Relaxed crystal structures

InGa3N4 (P-43m), relaxed in r2SCAN:
{"group": "P-43m", "cell": {"a": 4.628}, "sites": [["In", "1a", 0, 0, 0], ["Ga", "3c", 0, 0.5, 0.5], ["N", "4e", 0.2642, 0.2642, 0.2642]]}

InGa3N4 (I-42m), relaxed in r2SCAN:
{"group": "I-42m", "cell": {"a": 4.634, "c": 9.213}, "sites": [["In", "2a", 0, 0, 0], ["Ga", "2b", 0, 0, 0.5], ["Ga", "4d", 0, 0.5, 0.25], ["N", "8i", 0.2675, 0.2675, 0.1323]]}

InGaP2 (P-4m2), relaxed in r2SCAN:
{"group": "P-4m2", "cell": {"a": 4.001, "c": 5.717}, "sites": [["In", "1a", 0, 0, 0], ["Ga", "1c", 0.5, 0.5, 0.5], ["P", "2g", 0, 0.5, 0.2713]]}

InGa4N5 (I-4m2), relaxed in r2SCAN:
{"group": "I-4m2", "cell": {"a": 3.245, "c": 23.126}, "sites": [["In", "2a", 0, 0, 0], ["Ga", "4e", 0, 0, 0.3931], ["Ga", "4e", 0, 0, 0.2023], ["N", "4f", 0, 0.5, 0.0597], ["N", "4f", 0, 0.5, 0.8453], ["N", "2c", 0, 0.5, 0.25]]}

InGa3N4 (P-4m2), relaxed in r2SCAN:
{"group": "P-4m2", "cell": {"a": 3.262, "c": 9.307}, "sites": [["In", "1a", 0, 0, 0], ["Ga", "2f", 0.5, 0.5, 0.2644], ["Ga", "1d", 0, 0, 0.5], ["N", "2g", 0, 0.5, 0.1476], ["N", "2g", 0, 0.5, 0.6177]]}

InGa3N4 (Cmc21), relaxed in r2SCAN:
{"group": "Cmc2_1", "cell": {"a": 6.566, "b": 11.357, "c": 5.307}, "sites": [["In", "4a", 0, 0.0877, 0.5], ["Ga", "4a", 0, 0.5841, 0.4964], ["Ga", "8b", 0.2465, 0.332, 0.4995], ["N", "4a", 0, 0.0929, 0.9035], ["N", "4a", 0, 0.5827, 0.8717], ["N", "8b", 0.2327, 0.3279, 0.8669]]}
